Relaxed structures from a DFT study of Zr at the Σ3 (111)[1-10] symmetric tilt grain boundary in bcc Mo

They can include metastable forms and reference structures, such as a clean host or a free molecule. Learned potentials proposed many of the starting structures, and made any amorphous part.

A slab (119 Mo and 1 Zr atoms), relaxed in r2SCAN with the first 20 atoms held:
120
Lattice="8.9117 0 0 4.4559 7.7178 0 0 0 39.11" pbc="T T F"
Mo 5.629 3.098 18.113
Mo 10.085 3.098 18.113
Mo 7.857 6.957 18.113
Mo 12.313 6.957 18.113
Mo 1.177 0.522 18.783
Mo 5.633 0.522 18.783
Mo 3.405 4.381 18.783
Mo 7.861 4.381 18.783
Mo 3.335 1.945 20.019
Mo 7.791 1.945 20.019
Mo 5.563 5.804 20.019
Mo 10.019 5.804 20.019
Mo 1.04 0.786 21.205
Mo 5.496 0.786 21.205
Mo 3.268 4.644 21.205
Mo 7.724 4.644 21.205
Mo 5.498 3.351 21.928
Mo 9.954 3.351 21.928
Mo 7.726 7.21 21.928
Mo 12.182 7.21 21.928
Mo 3.403 1.793 6.502
Mo 7.859 1.793 6.502
Mo 5.631 5.652 6.502
Mo 10.087 5.652 6.502
Mo 5.632 3.084 7.222
Mo 10.088 3.084 7.222
Mo 7.86 6.943 7.222
Mo 12.315 6.943 7.222
Mo 1.176 0.51 7.932
Mo 5.632 0.51 7.932
Mo 3.404 4.369 7.932
Mo 7.86 4.369 7.932
Mo 3.404 1.799 8.953
Mo 7.86 1.799 8.953
Mo 5.632 5.658 8.953
Mo 10.088 5.658 8.953
Mo 5.632 3.085 9.841
Mo 10.088 3.085 9.841
Mo 7.86 6.944 9.841
Mo 12.316 6.944 9.841
Mo 1.177 0.514 10.788
Mo 5.632 0.514 10.789
Mo 3.405 4.373 10.788
Mo 7.86 4.373 10.788
Mo 3.405 1.802 11.691
Mo 7.861 1.802 11.691
Mo 5.633 5.661 11.691
Mo 10.088 5.661 11.691
Mo 5.633 3.086 12.614
Mo 10.089 3.086 12.614
Mo 7.861 6.944 12.614
Mo 12.317 6.944 12.614
Mo 1.178 0.513 13.51
Mo 5.633 0.513 13.509
Mo 3.405 4.372 13.51
Mo 7.861 4.372 13.51
Mo 3.406 1.799 14.419
Mo 7.862 1.799 14.419
Mo 5.634 5.657 14.419
Mo 10.09 5.657 14.419
Mo 5.635 3.088 15.319
Mo 10.09 3.088 15.32
Mo 7.862 6.946 15.32
Mo 12.318 6.946 15.32
Mo 1.175 0.523 16.219
Mo 5.631 0.523 16.22
Mo 3.404 4.382 16.22
Mo 7.859 4.382 16.22
Mo 3.407 1.801 17.154
Mo 7.863 1.801 17.154
Mo 5.635 5.66 17.154
Mo 10.091 5.66 17.153
Mo 3.265 2.073 22.859
Mo 7.723 2.072 22.859
Mo 5.494 5.934 22.86
Mo 9.95 5.933 22.864
Mo 1.042 0.782 23.801
Mo 5.498 0.78 23.799
Mo 3.269 4.642 23.798
Mo 7.727 4.642 23.798
Mo 5.494 3.359 24.672
Mo 9.95 3.359 24.68
Mo 7.722 7.218 24.681
Mo 12.178 7.218 24.681
Mo 3.273 2.075 25.589
Mo 7.714 2.075 25.589
Mo 5.494 5.922 25.589
Mo 9.95 5.929 25.587
Mo 1.039 0.784 26.489
Mo 5.495 0.786 26.494
Mo 3.269 4.64 26.496
Mo 7.721 4.64 26.495
Mo 5.495 3.357 27.442
Mo 9.951 3.353 27.408
Mo 7.719 7.218 27.408
Mo 12.183 7.218 27.407
Mo 3.261 2.067 28.316
Mo 7.728 2.067 28.316
Mo 5.495 5.937 28.316
Mo 9.951 5.93 28.327
Mo 1.039 0.782 29.252
Mo 5.495 0.774 29.251
Mo 3.26 4.646 29.25
Mo 7.73 4.645 29.25
Mo 9.951 3.339 30.148
Mo 5.495 3.355 30.14
Mo 7.708 7.222 30.148
Mo 12.194 7.222 30.148
Mo 3.299 2.085 31.135
Mo 7.691 2.085 31.135
Mo 5.495 5.888 31.139
Mo 9.951 5.926 31.135
Mo 5.495 0.734 31.867
Mo 1.039 0.784 31.868
Mo 3.227 4.663 31.866
Mo 7.764 4.663 31.866
Mo 9.951 3.322 32.612
Mo 7.698 7.223 32.611
Mo 12.205 7.223 32.611
Zr 5.495 3.352 32.927

A slab (120 Mo and 1 Zr atoms), relaxed in r2SCAN with the first 20 atoms held:
121
Lattice="8.9117 0 0 4.4559 7.7178 0 0 0 39.11" pbc="T T F"
Mo 5.629 3.098 18.113
Mo 10.085 3.098 18.113
Mo 7.857 6.957 18.113
Mo 12.313 6.957 18.113
Mo 1.177 0.522 18.783
Mo 5.633 0.522 18.783
Mo 3.405 4.381 18.783
Mo 7.861 4.381 18.783
Mo 3.335 1.945 20.019
Mo 7.791 1.945 20.019
Mo 5.563 5.804 20.019
Mo 10.019 5.804 20.019
Mo 1.04 0.786 21.205
Mo 5.496 0.786 21.205
Mo 3.268 4.644 21.205
Mo 7.724 4.644 21.205
Mo 5.498 3.351 21.928
Mo 9.954 3.351 21.928
Mo 7.726 7.21 21.928
Mo 12.182 7.21 21.928
Mo 3.403 1.79 6.502
Mo 7.859 1.79 6.502
Mo 5.631 5.649 6.502
Mo 10.087 5.649 6.502
Mo 5.631 3.082 7.222
Mo 10.087 3.082 7.222
Mo 7.859 6.941 7.222
Mo 12.315 6.941 7.222
Mo 1.176 0.508 7.932
Mo 5.632 0.508 7.932
Mo 3.404 4.367 7.932
Mo 7.859 4.367 7.932
Mo 3.404 1.797 8.953
Mo 7.86 1.797 8.953
Mo 5.632 5.656 8.953
Mo 10.088 5.656 8.953
Mo 5.632 3.083 9.841
Mo 10.088 3.083 9.841
Mo 7.86 6.942 9.841
Mo 12.316 6.942 9.841
Mo 1.176 0.512 10.788
Mo 5.632 0.512 10.788
Mo 3.404 4.371 10.788
Mo 7.86 4.371 10.788
Mo 3.404 1.8 11.69
Mo 7.86 1.8 11.69
Mo 5.633 5.659 11.69
Mo 10.088 5.659 11.69
Mo 5.633 3.084 12.614
Mo 10.089 3.084 12.614
Mo 7.861 6.943 12.614
Mo 12.317 6.943 12.614
Mo 1.177 0.512 13.509
Mo 5.633 0.512 13.509
Mo 3.405 4.371 13.509
Mo 7.861 4.371 13.51
Mo 3.406 1.797 14.421
Mo 7.862 1.797 14.42
Mo 5.634 5.656 14.42
Mo 10.09 5.657 14.42
Mo 5.634 3.087 15.32
Mo 10.09 3.087 15.32
Mo 7.862 6.946 15.32
Mo 12.318 6.946 15.32
Mo 1.175 0.522 16.221
Mo 5.631 0.522 16.221
Mo 3.403 4.381 16.221
Mo 7.859 4.381 16.22
Mo 3.407 1.801 17.154
Mo 7.863 1.801 17.153
Mo 5.635 5.659 17.154
Mo 10.09 5.659 17.153
Mo 3.266 2.073 22.866
Mo 7.722 2.074 22.869
Mo 5.495 5.931 22.869
Mo 9.949 5.931 22.869
Mo 1.042 0.781 23.794
Mo 5.498 0.781 23.794
Mo 3.27 4.641 23.794
Mo 7.726 4.64 23.795
Mo 5.492 3.357 24.69
Mo 9.952 3.357 24.69
Mo 7.722 7.219 24.69
Mo 12.178 7.217 24.688
Mo 3.267 2.069 25.58
Mo 7.723 2.072 25.585
Mo 5.497 5.927 25.584
Mo 9.949 5.927 25.584
Mo 1.035 0.78 26.509
Mo 5.501 0.78 26.509
Mo 3.268 4.647 26.508
Mo 7.724 4.641 26.498
Mo 5.492 3.353 27.41
Mo 9.956 3.353 27.41
Mo 7.724 7.218 27.408
Mo 12.18 7.215 27.401
Mo 3.268 2.069 28.323
Mo 7.724 2.074 28.333
Mo 5.499 5.927 28.333
Mo 9.949 5.927 28.333
Mo 1.024 0.771 29.242
Mo 5.513 0.771 29.241
Mo 7.724 4.641 29.244
Mo 3.269 4.66 29.242
Mo 5.482 3.346 30.17
Mo 9.968 3.346 30.17
Mo 7.724 7.231 30.169
Mo 12.18 7.213 30.173
Mo 3.269 2.066 31.032
Mo 7.725 2.069 31.124
Mo 5.501 5.921 31.122
Mo 9.949 5.921 31.123
Mo 1.023 0.771 31.927
Mo 5.515 0.771 31.926
Mo 7.725 4.641 31.871
Mo 3.269 4.66 31.928
Mo 5.521 3.364 32.669
Mo 9.93 3.364 32.669
Mo 7.725 7.186 32.667
Mo 12.181 7.21 32.674
Zr 3.27 2.065 33.702

A slab (119 Mo and 1 Zr atoms), relaxed in r2SCAN with the first 20 atoms held:
120
Lattice="8.9117 0 0 4.4559 7.7178 0 0 0 39.11" pbc="T T F"
Mo 5.629 3.098 18.113
Mo 10.085 3.098 18.113
Mo 7.857 6.957 18.113
Mo 12.313 6.957 18.113
Mo 1.177 0.522 18.783
Mo 5.633 0.522 18.783
Mo 3.405 4.381 18.783
Mo 7.861 4.381 18.783
Mo 3.335 1.945 20.019
Mo 7.791 1.945 20.019
Mo 5.563 5.804 20.019
Mo 10.019 5.804 20.019
Mo 1.04 0.786 21.205
Mo 5.496 0.786 21.205
Mo 3.268 4.644 21.205
Mo 7.724 4.644 21.205
Mo 5.498 3.351 21.928
Mo 9.954 3.351 21.928
Mo 7.726 7.21 21.928
Mo 12.182 7.21 21.928
Mo 10.089 5.661 6.446
Mo 3.46 1.829 6.479
Mo 7.806 1.829 6.479
Mo 5.633 5.602 6.479
Mo 5.633 3.091 7.204
Mo 10.089 3.185 7.187
Mo 7.942 6.902 7.188
Mo 12.236 6.902 7.188
Zr 1.178 0.52 7.785
Mo 5.634 0.502 7.975
Mo 3.393 4.383 7.974
Mo 7.875 4.383 7.974
Mo 3.437 1.823 8.944
Mo 7.83 1.823 8.944
Mo 5.633 5.628 8.944
Mo 10.089 5.662 8.972
Mo 5.633 3.09 9.832
Mo 10.089 3.085 9.842
Mo 7.856 6.952 9.842
Mo 12.323 6.952 9.842
Mo 1.178 0.519 10.792
Mo 5.634 0.509 10.802
Mo 3.398 4.383 10.801
Mo 7.87 4.383 10.801
Mo 3.415 1.811 11.688
Mo 7.853 1.811 11.688
Mo 5.634 5.655 11.687
Mo 10.09 5.665 11.694
Mo 5.634 3.09 12.613
Mo 10.09 3.089 12.616
Mo 7.861 6.949 12.616
Mo 12.319 6.949 12.616
Mo 1.179 0.517 13.493
Mo 5.634 0.514 13.511
Mo 3.403 4.378 13.511
Mo 7.865 4.378 13.511
Mo 3.407 1.801 14.42
Mo 7.863 1.801 14.42
Mo 5.635 5.661 14.421
Mo 10.09 5.66 14.421
Mo 5.635 3.09 15.321
Mo 10.091 3.085 15.319
Mo 7.859 6.951 15.319
Mo 12.322 6.951 15.319
Mo 1.176 0.525 16.223
Mo 5.632 0.524 16.221
Mo 3.403 4.383 16.221
Mo 7.86 4.383 16.221
Mo 10.091 5.661 17.149
Mo 3.407 1.802 17.153
Mo 7.863 1.802 17.153
Mo 5.635 5.66 17.154
Mo 3.266 2.073 22.866
Mo 7.722 2.073 22.866
Mo 5.494 5.932 22.865
Mo 9.95 5.932 22.866
Mo 1.042 0.782 23.799
Mo 5.498 0.782 23.799
Mo 3.27 4.641 23.799
Mo 7.725 4.641 23.799
Mo 5.494 3.359 24.684
Mo 9.95 3.359 24.684
Mo 7.721 7.218 24.684
Mo 12.178 7.218 24.684
Mo 3.266 2.071 25.587
Mo 7.722 2.071 25.587
Mo 5.494 5.93 25.586
Mo 9.95 5.93 25.587
Mo 1.039 0.783 26.493
Mo 5.495 0.783 26.493
Mo 3.267 4.642 26.493
Mo 7.723 4.642 26.493
Mo 5.495 3.357 27.41
Mo 9.951 3.357 27.41
Mo 7.723 7.216 27.41
Mo 12.179 7.216 27.41
Mo 3.267 2.071 28.324
Mo 7.722 2.071 28.324
Mo 5.495 5.93 28.324
Mo 9.95 5.93 28.324
Mo 1.039 0.782 29.258
Mo 5.495 0.782 29.258
Mo 3.267 4.641 29.259
Mo 7.723 4.641 29.258
Mo 5.495 3.355 30.151
Mo 9.951 3.355 30.151
Mo 7.723 7.214 30.151
Mo 12.179 7.214 30.151
Mo 3.267 2.066 31.157
Mo 7.723 2.066 31.157
Mo 5.495 5.925 31.157
Mo 9.951 5.925 31.157
Mo 1.039 0.782 31.881
Mo 5.495 0.782 31.881
Mo 3.267 4.641 31.881
Mo 7.723 4.641 31.881
Mo 5.495 3.349 32.605
Mo 9.951 3.349 32.605
Mo 7.723 7.208 32.605
Mo 12.179 7.208 32.605
